Relaxed point defects in Cu2Ga2Al4TeS9 (P1)

Each is one defect in a periodic cell, named by the atoms that it adds and removes. Nearby atoms may have rearranged, and its site needn't be the most stable one. Unless it was free, the lattice is the bulk crystal's, which may come from another functional.

Ga in place of one Al atom (Al11Cu6Ga7S27Te3, charge -1, atomic moments summing to 0.7 μB), loosely relaxed in r2SCAN:
54
Lattice="0.1305 -8.6415 -4.9327 -0.0336 2.1955 -9.829 11.8851 -0.0358 0.0046" pbc="T T T"
S 4.399 -5.364 -13.795
S 7.79 -6.517 -13.259
Ga 2.639 -4.342 -12.836
Al 9.455 -6.461 -11.8
S 6.461 -3.24 -11.768
Ga 1.252 -0.975 -11.373
S 10.044 -4.365 -11.295
S 1.955 -5.335 -10.892
Al 4.869 -2.063 -10.726
S 5.533 -6.401 -10.38
Cu 8.245 -3.309 -10.323
S 5.439 0.061 -10.339
S 8.807 -1.08 -9.777
Cu 3.711 -5.393 -9.407
Cu 3.658 1.154 -9.423
Te 0.57 -2.408 -9.344
S 4.241 -3.195 -8.898
Al 7.069 -6.44 -8.763
Al 6.989 0.031 -8.733
S 7.584 -4.306 -8.355
Ga 10.574 -7.567 -8.228
Ga 10.545 -1.112 -8.211
S 10.977 -5.384 -7.866
S 11.155 1.097 -7.806
Al 2.67 -2.124 -7.744
S 3.321 -6.506 -7.377
S 3.074 0.127 -7.39
S 6.643 -7.589 -6.885
Al 9.26 -4.311 -6.904
S 6.414 -1.096 -6.885
Ga 1.359 -5.037 -6.799
Ga 1.2 1.223 -6.468
S 9.954 -2.239 -6.362
Al 5.03 -6.445 -5.831
S 1.977 -3.006 -5.837
Al 4.867 0.12 -5.817
Cu 8.368 -7.633 -5.389
S 5.518 -4.299 -5.408
Cu 8.171 -1.159 -5.405
S 8.849 -5.402 -4.85
S 8.73 1.063 -4.894
Te 0.662 -6.598 -4.652
Cu 3.767 -3.201 -4.454
Te 0.525 -0.182 -4.427
S 4.337 -1.029 -3.967
Al 7.049 -4.315 -3.791
Ga 10.651 -5.47 -3.354
S 7.72 -2.217 -3.399
S 11.232 -3.267 -2.871
Al 2.69 -0.031 -2.874
S 3.132 -4.265 -2.48
Al 9.397 -2.184 -1.954
S 9.996 -0.104 -1.431
S 1.913 -1.078 -1.038

Al in place of one S atom (Al13Cu6Ga6S26Te3, charge +1), loosely relaxed in r2SCAN:
54
Lattice="0.1305 -8.6415 -4.9327 -0.0336 2.1955 -9.829 11.8851 -0.0358 0.0046" pbc="T T T"
S 4.257 -5.357 -13.837
S 7.773 -6.514 -13.207
Al 2.668 -4.266 -12.745
Al 9.441 -6.421 -11.764
S 6.503 -3.269 -11.761
S 10.078 -4.391 -11.169
S 1.971 -5.337 -10.885
Al 4.952 -2.058 -10.707
S 5.532 -6.425 -10.303
Cu 8.258 -3.339 -10.261
S 5.473 0.063 -10.278
Te 0.538 -2.248 -9.662
S 8.772 -1.148 -9.597
Cu 3.624 1.107 -9.46
Cu 3.733 -5.342 -9.424
S 4.297 -3.184 -8.864
Al 7.074 -6.462 -8.682
Al 6.984 0.029 -8.633
S 7.76 -4.371 -8.234
Ga 10.643 -1.119 -8.201
Ga 10.489 -7.692 -8.139
Al 2.59 -2.069 -8.035
S 11.206 -5.503 -7.797
S 11.137 1.095 -7.806
S 3.158 -6.374 -7.391
S 3.082 0.084 -7.403
S 6.538 -7.621 -6.843
S 6.483 -1.13 -6.788
Al 9.392 -4.48 -6.745
Ga 1.238 1.281 -6.637
Ga 1.227 -5.47 -6.441
S 1.935 -3.253 -6.09
S 10.189 -2.368 -6.147
Al 4.964 -6.408 -5.805
Al 4.898 0.086 -5.78
S 5.434 -4.274 -5.459
Cu 8.364 -7.797 -5.422
Cu 8.263 -1.217 -5.318
S 8.799 -5.509 -4.789
S 8.741 1.041 -4.84
Al 0.272 -2.615 -4.605
Cu 3.65 -3.249 -4.474
Te 0.623 0.049 -4.41
Te 0.412 -6.327 -4.198
S 4.227 -1.079 -3.987
Al 6.972 -4.36 -3.846
S 7.584 -2.25 -3.398
Ga 10.194 -4.844 -2.877
Al 2.743 0.016 -2.78
S 3.219 -4.279 -2.44
Ga 1.245 -2.944 -2.143
Al 9.249 -2.483 -1.952
S 9.997 -0.365 -1.438
S 1.869 -1.02 -1.044

Al in place of one S atom (Al13Cu6Ga6S26Te3, charge +3), loosely relaxed in r2SCAN:
54
Lattice="0.1305 -8.6415 -4.9327 -0.0336 2.1955 -9.829 11.8851 -0.0358 0.0046" pbc="T T T"
S 4.378 -5.315 -13.832
S 7.786 -6.484 -13.237
Al 2.665 -4.328 -12.755
Al 9.531 -6.435 -11.838
S 6.559 -3.116 -11.703
Ga 1.083 -0.9 -11.4
S 10.069 -4.355 -11.249
S 1.97 -5.343 -10.885
Al 4.781 -2.086 -10.805
S 5.558 -6.433 -10.354
S 5.421 0.103 -10.354
Cu 8.34 -3.29 -10.237
S 8.984 -7.543 -9.81
S 8.804 -1.039 -9.761
Cu 3.758 -5.333 -9.47
Te 0.548 -2.411 -9.403
Cu 3.607 1.172 -9.388
Al 7.186 -6.41 -8.852
S 4.335 -3.171 -8.922
Al 7.073 0.041 -8.698
S 7.717 -4.332 -8.298
Ga 10.751 -7.586 -8.227
Ga 10.584 -1.08 -8.213
S 11.283 -5.366 -7.858
Al 2.662 -2.175 -7.853
S 11.206 1.112 -7.846
S 3.136 -6.46 -7.493
S 3.106 0.064 -7.37
S 6.622 -7.591 -6.91
Al 9.447 -4.292 -6.924
S 6.417 -1.174 -6.93
Ga 1.292 -5.27 -6.494
Ga 1.227 1.218 -6.478
S 10.046 -2.217 -6.32
S 2.005 -3.21 -5.973
Al 4.808 -6.458 -5.927
Al 4.933 0.102 -5.864
Cu 8.323 -0.868 -5.843
S 5.504 -4.363 -5.532
Cu 8.368 -7.616 -5.373
S 8.93 -5.39 -4.88
Te 0.611 -6.71 -4.49
Cu 3.762 -3.29 -4.494
Te 0.587 -0.312 -4.505
Al 6.87 -5.09 -4.003
S 4.487 -1.13 -3.899
Ga 10.644 -5.392 -3.251
S 11.027 -3.156 -2.902
Al 2.644 -0.084 -2.894
S 3.057 -4.256 -2.505
Al 6.503 -1.251 -2.454
Al 9.141 -2.024 -1.953
S 10.019 -0.025 -1.422
S 1.901 -1.053 -1.033

Al in place of one S atom (Al13Cu6Ga6S26Te3, charge +5), loosely relaxed in r2SCAN:
54
Lattice="0.1305 -8.6415 -4.9327 -0.0336 2.1955 -9.829 11.8851 -0.0358 0.0046" pbc="T T T"
S 4.447 -5.269 -13.9
S 7.791 -6.481 -13.22
Al 2.664 -4.402 -12.808
Al 9.565 -6.451 -11.854
S 6.671 -3.227 -11.691
Ga 1.355 -1.015 -11.373
S 10.174 -4.4 -11.231
S 1.957 -5.363 -10.931
Al 4.866 -2.298 -10.808
S 5.526 -6.4 -10.402
S 5.574 -0.092 -10.352
Cu 8.416 -3.426 -10.214
S 8.953 -7.554 -9.857
S 8.941 -1.148 -9.717
Cu 3.819 1.21 -9.551
Cu 3.722 -5.327 -9.507
Te 0.637 -2.472 -9.394
Al 7.168 -6.398 -8.936
S 4.393 -3.236 -8.872
Al 7.223 0.035 -8.667
Ga 10.719 -7.567 -8.318
S 7.689 -4.354 -8.273
Ga 10.707 -1.174 -8.103
S 11.253 -5.368 -7.892
S 11.216 1.067 -7.914
Al 2.722 -2.193 -7.844
S 3.066 -6.392 -7.522
S 3.137 0.092 -7.479
S 6.437 -1.18 -6.962
S 6.547 -7.478 -6.882
Al 9.433 -4.333 -6.917
Ga 1.241 1.206 -6.558
Ga 1.239 -5.218 -6.515
S 10.059 -2.28 -6.26
Al 4.739 -6.271 -5.953
S 1.977 -3.173 -5.958
Al 4.945 0.158 -5.973
Cu 8.365 -0.873 -5.923
S 5.559 -4.258 -5.494
Cu 8.276 -7.543 -5.294
S 8.958 -5.38 -4.846
Te 0.624 -6.774 -4.57
Te 0.478 -0.324 -4.6
Cu 3.724 -3.337 -4.519
Al 6.869 -5.168 -3.994
S 4.234 -1.06 -3.99
Ga 10.708 -5.483 -3.257
Al 2.423 0.038 -2.984
S 11.346 -3.229 -2.914
S 3.184 -4.352 -2.527
Al 5.276 -0.732 -2.041
S 9.786 -0.008 -1.55
Al 10.013 -2.146 -1.484
S 2.018 -1.078 -1.087

Al in place of one S atom (Al13Cu6Ga6S26Te3, charge -1), loosely relaxed in r2SCAN:
54
Lattice="0.1305 -8.6415 -4.9327 -0.0336 2.1955 -9.829 11.8851 -0.0358 0.0046" pbc="T T T"
S 4.408 -5.323 -13.787
S 7.766 -6.508 -13.231
Al 2.688 -4.374 -12.754
S 3.22 -2.175 -12.282
Al 9.47 -6.385 -11.822
S 6.559 -3.229 -11.8
S 10.109 -4.306 -11.415
S 1.942 -5.428 -10.889
Al 4.963 -2.103 -10.726
S 5.507 -6.435 -10.38
Cu 8.347 -3.257 -10.369
S 5.48 0.027 -10.294
S 8.892 -7.517 -9.824
S 8.825 -1.021 -9.794
Te 0.578 -2.305 -9.51
Cu 3.718 -5.376 -9.442
Cu 3.779 1.124 -9.278
S 4.312 -3.231 -8.885
Al 7.058 -6.433 -8.774
Al 7.033 0.019 -8.703
S 7.756 -4.34 -8.412
Ga 10.571 -1.132 -8.259
Ga 10.558 -7.522 -8.192
Al 2.609 -2.225 -7.875
S 11.239 -5.346 -7.835
S 11.152 1.059 -7.761
S 3.154 -6.399 -7.416
S 3.042 0.015 -7.366
S 6.437 -7.584 -6.948
Al 9.361 -4.319 -6.887
S 6.455 -1.1 -6.853
Ga 1.271 -5.353 -6.467
Ga 1.185 1.117 -6.454
S 9.988 -2.23 -6.339
S 1.895 -3.245 -5.983
Al 4.945 -6.371 -5.822
Al 4.858 0.073 -5.823
S 5.485 -4.252 -5.456
Cu 8.099 -7.567 -5.387
Cu 8.199 -1.14 -5.345
S 8.769 -5.402 -4.945
Te 0.658 -6.9 -4.535
Cu 3.66 -3.275 -4.495
Te 0.466 -0.285 -4.32
S 4.188 -1.078 -4.026
Al 7.043 -4.253 -3.837
Ga 10.697 -5.313 -3.505
S 7.496 -2.11 -3.392
Al 11.299 -2.956 -3.187
Al 2.679 -0.015 -2.811
Al 9.292 -1.987 -2.042
Ga 1.399 -3.016 -1.818
S 9.793 0.109 -1.383
S 2.117 -1.049 -0.952

Al in place of one S atom (Al13Cu6Ga6S26Te3, charge -3), loosely relaxed in r2SCAN:
54
Lattice="0.1305 -8.6415 -4.9327 -0.0336 2.1955 -9.829 11.8851 -0.0358 0.0046" pbc="T T T"
S 4.407 -5.267 -13.867
S 7.75 -6.499 -13.188
Al 2.767 -4.176 -12.84
Al 9.505 -6.445 -11.816
S 6.565 -3.209 -11.823
Ga 1.312 -0.882 -11.488
S 10.089 -4.335 -11.429
S 2.031 -4.943 -10.945
Ga 1.562 -7.241 -10.743
Al 4.989 -2.038 -10.749
S 5.483 -6.415 -10.387
Cu 8.351 -3.264 -10.383
S 5.539 0.081 -10.305
S 8.881 -7.577 -9.807
S 8.792 -1.058 -9.674
Cu 3.733 -5.261 -9.457
Te 0.584 -2.354 -9.373
Cu 3.792 1.151 -9.312
S 4.391 -3.134 -8.875
Al 7.062 -6.486 -8.82
Al 7.023 0.029 -8.652
S 7.754 -4.398 -8.446
Ga 10.597 -7.772 -8.19
Ga 10.627 -1.024 -8.181
S 11.245 -5.515 -7.899
Al 2.68 -2.14 -7.836
S 11.196 1.077 -7.564
S 3.093 -6.465 -7.522
S 3.076 0.067 -7.398
S 6.436 -7.603 -6.981
Al 9.396 -4.403 -6.966
S 6.451 -1.081 -6.81
Ga 1.273 -5.376 -6.533
S 9.931 -2.308 -6.42
S 1.963 -3.293 -6.016
Al 4.901 -6.387 -5.934
Al 4.795 0.101 -5.885
S 5.499 -4.275 -5.518
Cu 8.064 -7.585 -5.376
Cu 8.216 -1.186 -5.344
S 8.791 -5.434 -4.982
Te 0.688 -6.877 -4.552
Cu 3.724 -3.206 -4.559
Te 0.236 -0.85 -4.284
S 4.155 -1.016 -4.059
Al 7.06 -4.279 -3.892
Ga 10.709 -5.316 -3.498
S 7.527 -2.161 -3.392
Al 11.262 -3.021 -2.994
Al 2.449 -0.107 -2.964
S 3.315 -4.188 -2.497
Al 9.251 -2.126 -1.893
S 9.731 0.018 -1.335
S 2.12 -1.051 -0.98

Al in place of one S atom (Al13Cu6Ga6S26Te3, charge +2, atomic moments summing to 0.4 μB), loosely relaxed in r2SCAN:
54
Lattice="0.1305 -8.6415 -4.9327 -0.0336 2.1955 -9.829 11.8851 -0.0358 0.0046" pbc="T T T"
S 4.36 -5.372 -13.809
S 7.789 -6.483 -13.26
Al 2.678 -4.336 -12.755
Al 9.51 -6.425 -11.846
S 6.496 -3.195 -11.813
Ga 1.128 -0.93 -11.407
S 10.048 -4.343 -11.27
S 1.989 -5.36 -10.879
Al 4.83 -2.14 -10.793
S 5.566 -6.442 -10.354
S 5.458 0.055 -10.402
Cu 8.237 -3.306 -10.315
S 8.983 -7.55 -9.816
S 8.826 -1.085 -9.725
Cu 3.761 -5.378 -9.435
Te 0.553 -2.423 -9.396
Cu 3.625 1.14 -9.432
S 4.331 -3.207 -8.911
Al 7.167 -6.464 -8.811
Al 7.084 0.05 -8.725
S 7.747 -4.377 -8.324
Ga 10.744 -7.573 -8.229
Ga 10.592 -1.107 -8.175
S 11.279 -5.366 -7.828
Al 2.661 -2.205 -7.848
S 11.198 1.099 -7.834
S 3.186 -6.479 -7.426
S 3.097 0.044 -7.4
S 6.651 -7.722 -6.937
Al 9.422 -4.319 -6.869
S 6.413 -1.151 -6.948
Ga 1.321 -5.297 -6.488
Ga 1.231 1.21 -6.488
S 10.041 -2.234 -6.29
S 1.953 -3.21 -5.974
Al 4.939 -6.5 -5.856
Al 4.906 0.103 -5.875
Cu 8.315 -0.881 -5.841
S 5.478 -4.356 -5.598
Cu 8.368 -7.541 -5.372
S 8.791 -5.274 -4.824
Te 0.596 -6.683 -4.461
Cu 3.756 -3.309 -4.537
Te 0.583 -0.289 -4.498
S 4.411 -1.125 -3.955
Al 6.853 -4.186 -3.852
Ga 10.561 -5.373 -3.299
S 11.063 -3.152 -2.873
Al 2.646 -0.071 -2.893
Al 6.558 -1.574 -2.63
S 3.082 -4.268 -2.508
Al 9.255 -2.01 -1.846
S 10.045 0.041 -1.387
S 1.901 -1.069 -1.044

Al in place of one S atom (Al13Cu6Ga6S26Te3, charge +4, atomic moments summing to 0.5 μB), loosely relaxed in r2SCAN:
54
Lattice="0.1305 -8.6415 -4.9327 -0.0336 2.1955 -9.829 11.8851 -0.0358 0.0046" pbc="T T T"
S 4.461 -5.267 -13.907
S 7.809 -6.475 -13.226
Al 2.692 -4.381 -12.823
Al 9.581 -6.466 -11.855
S 6.661 -3.198 -11.681
Ga 1.338 -1.054 -11.357
S 10.175 -4.406 -11.245
S 1.974 -5.348 -10.954
Al 4.873 -2.225 -10.808
S 5.535 -6.421 -10.402
S 5.535 -0.027 -10.376
Cu 8.432 -3.4 -10.233
S 8.972 -7.551 -9.862
S 8.951 -1.131 -9.715
Cu 3.709 1.218 -9.558
Cu 3.738 -5.31 -9.528
Te 0.621 -2.506 -9.372
Al 7.187 -6.384 -8.942
S 4.388 -3.21 -8.891
Al 7.179 0.054 -8.721
Ga 10.74 -7.575 -8.313
S 7.705 -4.329 -8.295
Ga 10.706 -1.185 -8.083
S 11.234 -5.371 -7.868
S 11.242 1.047 -7.87
Al 2.716 -2.192 -7.835
S 3.044 -6.358 -7.554
S 3.129 0.077 -7.464
S 6.452 -1.159 -6.993
S 6.625 -7.453 -6.925
Al 9.42 -4.324 -6.902
Ga 1.248 -5.208 -6.526
Ga 1.274 1.194 -6.508
S 10.064 -2.279 -6.229
Al 4.743 -6.345 -6.024
S 1.966 -3.168 -5.953
Al 4.934 0.125 -5.958
Cu 8.361 -0.87 -5.925
S 5.554 -4.328 -5.515
Cu 8.287 -7.523 -5.288
S 8.939 -5.358 -4.833
Te 0.637 -6.759 -4.571
Cu 3.746 -3.374 -4.559
Te 0.573 -0.292 -4.506
S 4.272 -1.134 -4.087
Al 6.804 -5.306 -4.006
Ga 10.697 -5.489 -3.274
S 11.344 -3.254 -2.915
Al 2.586 -0.007 -2.833
S 3.187 -4.333 -2.534
Al 5.13 -0.588 -2.043
S 9.78 -0.013 -1.556
Al 10.051 -2.143 -1.472
S 1.828 -1.119 -1.01

Al in place of one Te atom (Al13Cu6Ga6S27Te2, charge +1), loosely relaxed in r2SCAN:
54
Lattice="0.1305 -8.6415 -4.9327 -0.0336 2.1955 -9.829 11.8851 -0.0358 0.0046" pbc="T T T"
S 3.987 -5.24 -14.062
S 7.819 -6.423 -13.298
Al 3.893 -4.266 -12.094
Al 9.444 -6.383 -11.798
S 6.193 -3.203 -11.759
Ga 1.175 -0.957 -11.365
S 9.952 -4.308 -11.276
S 2.007 -5.192 -11.105
Al 4.781 -1.791 -10.597
S 5.517 -6.407 -10.431
Cu 8.139 -3.266 -10.348
S 5.433 0.274 -10.297
S 8.874 -7.542 -9.838
S 8.789 -1.023 -9.821
Cu 3.747 -5.205 -9.583
Te 0.523 -2.418 -9.355
Cu 3.543 1.118 -9.349
Al 7.087 -6.382 -8.79
S 4.276 -3.103 -8.828
Al 6.999 0.133 -8.71
Ga 10.642 -7.429 -8.352
S 7.685 -4.283 -8.351
Ga 10.535 -1.064 -8.264
S 11.227 1.26 -7.934
S 11.21 -5.326 -7.781
S 3.258 -6.386 -7.571
Al 2.533 -2.336 -7.641
S 3.022 -0.013 -7.376
S 6.586 -7.555 -6.949
Al 9.373 -4.25 -6.887
S 6.455 -1.041 -6.878
Ga 1.3 1.31 -6.517
S 9.973 -2.133 -6.375
Ga 1.292 -5.755 -6.317
Al 5 -6.34 -5.937
S 1.809 -3.509 -5.857
Al 4.832 0.077 -5.829
Cu 8.337 -7.525 -5.45
S 5.488 -4.225 -5.422
Cu 8.174 -1.156 -5.357
Al 0.129 -7.695 -5.098
S 8.845 -5.33 -4.88
Cu 3.637 -3.235 -4.514
Te 0.504 -0.161 -4.531
S 4.22 -1.066 -3.989
Al 7.038 -4.269 -3.834
Ga 10.767 -5.956 -3.525
S 7.736 -2.183 -3.329
S 11.293 -3.406 -2.934
Al 2.618 0.05 -2.939
S 3.166 -4.156 -2.384
Al 9.528 -2.273 -2.014
S 10.069 0.012 -1.461
S 1.738 -0.907 -0.99

Al in place of one Te atom (Al13Cu6Ga6S27Te2, charge +3), loosely relaxed in r2SCAN:
54
Lattice="0.1305 -8.6415 -4.9327 -0.0336 2.1955 -9.829 11.8851 -0.0358 0.0046" pbc="T T T"
S 4.033 -5.317 -14.025
S 7.771 -6.38 -13.336
S 3.17 -2.08 -12.206
Al 4.141 -4.549 -11.96
Al 9.456 -6.36 -11.933
S 6.247 -3.212 -11.737
S 10.105 -4.298 -11.323
Ga 1.278 -1.114 -11.349
S 2.078 -5.19 -11.09
Al 4.758 -1.845 -10.556
S 5.404 -6.356 -10.43
Cu 8.261 -3.243 -10.414
S 5.443 0.228 -10.35
S 8.898 -7.461 -9.925
S 8.786 -0.987 -9.834
Cu 3.631 -5.236 -9.367
Te 0.538 -2.487 -9.333
Cu 3.611 1.066 -9.306
Al 7.089 -6.315 -8.855
S 4.286 -3.138 -8.752
Al 6.961 0.147 -8.724
Ga 10.66 -7.402 -8.422
S 7.752 -4.233 -8.415
Ga 10.579 -1.046 -8.338
S 11.292 1.343 -8.056
S 11.267 -5.358 -7.687
Al 2.529 -2.42 -7.563
S 3.112 -6.45 -7.42
S 3.002 -0.066 -7.378
S 6.587 -7.512 -7.026
Al 9.425 -4.172 -6.942
S 6.465 -1.013 -6.886
Ga 1.375 1.34 -6.502
S 10.005 -2.063 -6.415
Ga 1.175 -5.801 -6.112
Al 4.978 -6.393 -5.914
Al 4.811 0.072 -5.865
S 1.758 -3.559 -5.743
Cu 8.289 -7.525 -5.493
S 5.446 -4.251 -5.47
Cu 8.198 -1.104 -5.399
Al 0.297 -8.226 -5.238
S 8.787 -5.318 -4.924
Te 0.501 -0.171 -4.584
Cu 3.633 -3.259 -4.475
S 4.254 -1.081 -4.016
Al 6.91 -4.222 -3.833
S 7.72 -2.164 -3.398
Ga 10.234 -5.162 -3.217
Al 2.627 0.004 -3.008
S 11.263 -3.182 -2.924
Al 9.409 -2.128 -1.971
S 10.038 0.056 -1.496
S 1.839 -1.053 -1.058

Al in place of one Te atom (Al13Cu6Ga6S27Te2, charge -1), loosely relaxed in r2SCAN:
54
Lattice="0.1305 -8.6415 -4.9327 -0.0336 2.1955 -9.829 11.8851 -0.0358 0.0046" pbc="T T T"
S 4.479 -5.363 -13.781
S 7.82 -6.493 -13.303
Al 2.622 -4.553 -12.828
Al 9.432 -6.394 -11.781
S 6.449 -3.167 -11.814
Ga 1.217 -0.934 -11.452
S 9.928 -4.309 -11.264
S 2.033 -5.396 -10.812
Al 4.813 -2.046 -10.785
S 5.57 -6.433 -10.389
Cu 8.168 -3.21 -10.308
S 5.386 0.073 -10.35
S 8.9 -7.539 -9.804
S 8.814 -1.001 -9.819
Cu 3.809 -5.399 -9.386
Te 0.544 -2.35 -9.411
Cu 3.619 1.176 -9.393
S 4.269 -3.189 -8.926
Al 7.083 -6.423 -8.752
Al 6.969 0.068 -8.769
Ga 10.656 -7.502 -8.266
S 7.674 -4.307 -8.344
Ga 10.554 -1.021 -8.269
S 11.185 -5.31 -7.95
Al 2.619 -2.237 -7.789
S 11.19 1.216 -7.818
S 3.229 -6.438 -7.408
S 3.045 0.034 -7.387
S 6.577 -7.57 -6.9
Al 9.386 -4.265 -6.933
S 6.445 -1.069 -6.905
Ga 1.181 -5.476 -6.426
S 9.989 -2.155 -6.412
Ga 1.225 1.205 -6.44
S 1.854 -3.306 -5.99
Al 4.986 -6.401 -5.822
Al 4.86 0.088 -5.829
Cu 8.358 -7.57 -5.442
S 5.465 -4.251 -5.417
Cu 8.203 -1.107 -5.423
S 8.811 -5.317 -4.926
Al 0.631 -6.835 -4.487
Cu 3.619 -3.248 -4.519
Te 0.517 -0.243 -4.451
S 4.239 -1.081 -4.012
Al 7.048 -4.229 -3.839
Ga 10.647 -5.668 -3.443
S 7.745 -2.127 -3.407
S 11.22 -3.306 -2.921
Al 2.659 0.008 -2.899
S 3.044 -4.347 -2.522
Al 9.466 -2.131 -1.996
S 10.075 0.008 -1.419
S 1.872 -1.005 -1.034

Al in place of one Te atom (Al13Cu6Ga6S27Te2, charge -3), loosely relaxed in r2SCAN:
54
Lattice="0.1305 -8.6415 -4.9327 -0.0336 2.1955 -9.829 11.8851 -0.0358 0.0046" pbc="T T T"
S 4.305 -5.251 -13.811
S 7.823 -6.493 -13.293
Al 2.248 -4.386 -13.127
Al 9.466 -6.372 -11.797
S 6.476 -3.154 -11.801
Ga 1.219 -0.915 -11.453
S 10.087 -4.335 -11.353
S 2.016 -5.318 -10.968
Al 4.815 -2.027 -10.803
S 5.536 -6.393 -10.382
Cu 8.294 -3.295 -10.393
S 5.4 0.095 -10.326
S 8.899 -7.521 -9.808
S 8.805 -1.031 -9.817
Cu 3.709 -5.356 -9.43
Te 0.57 -2.362 -9.397
Cu 3.648 1.238 -9.387
S 4.267 -3.158 -8.932
Al 7.074 -6.406 -8.763
Al 6.988 0.068 -8.758
S 7.674 -4.297 -8.391
Ga 10.657 -7.41 -8.236
Ga 10.532 -1.125 -8.246
S 11.168 -5.288 -7.792
Al 2.626 -2.221 -7.756
S 11.157 1.093 -7.83
S 3.202 -6.372 -7.395
S 3.046 0.074 -7.397
S 6.581 -7.527 -6.891
Al 9.333 -4.333 -6.894
S 6.439 -1.038 -6.879
Ga 1.221 1.272 -6.456
S 9.932 -2.203 -6.389
Al 4.933 -6.377 -5.854
S 1.881 -3.195 -5.938
Al 4.838 0.135 -5.835
Ga 1.14 -5.511 -5.696
Cu 8.355 -7.518 -5.416
S 5.477 -4.238 -5.41
Cu 8.195 -1.095 -5.382
S 8.883 -5.327 -4.887
Al 0.435 -7.723 -4.823
Cu 3.647 -3.19 -4.493
Te 0.509 -0.17 -4.451
S 4.246 -1 -3.994
Al 7.105 -4.293 -3.873
Ga 11.284 -5.845 -3.566
S 7.723 -2.168 -3.396
S 11.255 -3.234 -2.893
Al 2.656 0.109 -2.899
S 3.072 -4.254 -2.494
Al 9.47 -2.174 -2.018
S 9.986 -0.034 -1.464
S 1.894 -0.992 -1.034

Al in place of one Te atom (Al13Cu6Ga6S27Te2, charge +2, atomic moments summing to 0.7 μB), loosely relaxed in r2SCAN:
54
Lattice="0.1305 -8.6415 -4.9327 -0.0336 2.1955 -9.829 11.8851 -0.0358 0.0046" pbc="T T T"
S 4.007 -5.277 -14.032
S 7.791 -6.394 -13.322
S 3.131 -2.025 -12.2
Al 4.137 -4.52 -11.964
Al 9.44 -6.348 -11.855
S 6.226 -3.199 -11.738
Ga 1.218 -1.019 -11.377
S 9.994 -4.285 -11.312
S 2.071 -5.18 -11.1
Al 4.743 -1.81 -10.592
S 5.422 -6.356 -10.442
Cu 8.194 -3.257 -10.374
S 5.422 0.257 -10.328
S 8.869 -7.495 -9.877
S 8.788 -0.999 -9.836
Cu 3.662 -5.212 -9.407
Te 0.525 -2.445 -9.353
Cu 3.556 1.107 -9.345
Al 7.079 -6.335 -8.83
S 4.284 -3.103 -8.785
Al 6.974 0.152 -8.729
Ga 10.637 -7.435 -8.378
S 7.723 -4.252 -8.386
Ga 10.547 -1.058 -8.308
S 11.262 1.329 -7.991
S 11.24 -5.352 -7.729
Al 2.519 -2.363 -7.619
S 3.174 -6.42 -7.469
S 2.995 -0.028 -7.387
S 6.574 -7.528 -7.002
Al 9.39 -4.212 -6.894
S 6.449 -1.001 -6.882
Ga 1.334 1.345 -6.494
S 9.976 -2.088 -6.397
Ga 1.218 -5.723 -6.231
Al 4.997 -6.366 -5.907
Al 4.791 0.08 -5.857
S 1.801 -3.51 -5.796
Cu 8.318 -7.515 -5.486
S 5.479 -4.238 -5.433
Cu 8.174 -1.121 -5.373
Al 0.144 -7.937 -5.089
S 8.84 -5.321 -4.912
Te 0.493 -0.169 -4.56
Cu 3.647 -3.256 -4.463
S 4.222 -1.06 -3.999
Al 7.02 -4.259 -3.843
Ga 10.756 -5.732 -3.521
S 7.73 -2.176 -3.36
S 11.302 -3.358 -2.961
Al 2.598 0.022 -2.956
Al 9.504 -2.26 -2.029
S 10.042 0.005 -1.484
S 1.737 -0.943 -1.003

Al in place of one Te atom (Al13Cu6Ga6S27Te2, charge -2, atomic moments summing to 0.4 μB), loosely relaxed in r2SCAN:
54
Lattice="0.1305 -8.6415 -4.9327 -0.0336 2.1955 -9.829 11.8851 -0.0358 0.0046" pbc="T T T"
S 4.452 -5.327 -13.791
S 7.815 -6.494 -13.296
Al 2.539 -4.478 -12.914
Al 9.448 -6.392 -11.793
S 6.462 -3.174 -11.803
Ga 1.219 -0.926 -11.46
S 9.973 -4.321 -11.286
S 2.04 -5.363 -10.857
Al 4.82 -2.04 -10.796
S 5.557 -6.417 -10.385
Cu 8.21 -3.236 -10.321
S 5.398 0.079 -10.345
S 8.898 -7.535 -9.811
S 8.811 -1.018 -9.809
Cu 3.78 -5.382 -9.386
Te 0.546 -2.352 -9.408
Cu 3.629 1.205 -9.413
S 4.277 -3.172 -8.929
Al 7.083 -6.425 -8.759
Al 6.981 0.065 -8.764
S 7.668 -4.311 -8.35
Ga 10.649 -7.483 -8.251
Ga 10.543 -1.064 -8.232
S 11.175 -5.308 -7.888
Al 2.625 -2.21 -7.799
S 11.17 1.159 -7.821
S 3.223 -6.414 -7.396
S 3.049 0.065 -7.403
S 6.578 -7.565 -6.904
Al 9.364 -4.303 -6.913
S 6.441 -1.06 -6.894
Ga 1.22 1.242 -6.459
S 9.962 -2.194 -6.385
Ga 1.171 -5.444 -6.217
S 1.878 -3.23 -5.983
Al 4.973 -6.4 -5.838
Al 4.848 0.109 -5.839
Cu 8.349 -7.562 -5.435
S 5.471 -4.252 -5.422
Cu 8.195 -1.11 -5.403
S 8.837 -5.336 -4.904
Al 0.596 -7.112 -4.551
Cu 3.635 -3.223 -4.512
Te 0.519 -0.207 -4.454
S 4.241 -1.043 -4.01
Al 7.061 -4.27 -3.85
Ga 10.82 -5.697 -3.481
S 7.717 -2.163 -3.408
S 11.225 -3.279 -2.915
Al 2.653 0.04 -2.893
S 3.067 -4.316 -2.517
Al 9.45 -2.154 -2.011
S 10.009 -0.03 -1.46
S 1.877 -1.011 -1.045
